Relaxed crystal structures

BaMg(O2)2 (I41/amd), relaxed in r2SCAN:
{"group": "I4_1/amd", "origin": 2, "cell": {"a": 5.518, "c": 10.121}, "sites": [["Mg", "4a", 0, 0.75, 0.125], ["Ba", "4b", 0, 0.25, 0.375], ["O", "16h", 0, 0.118, 0.1196]]}
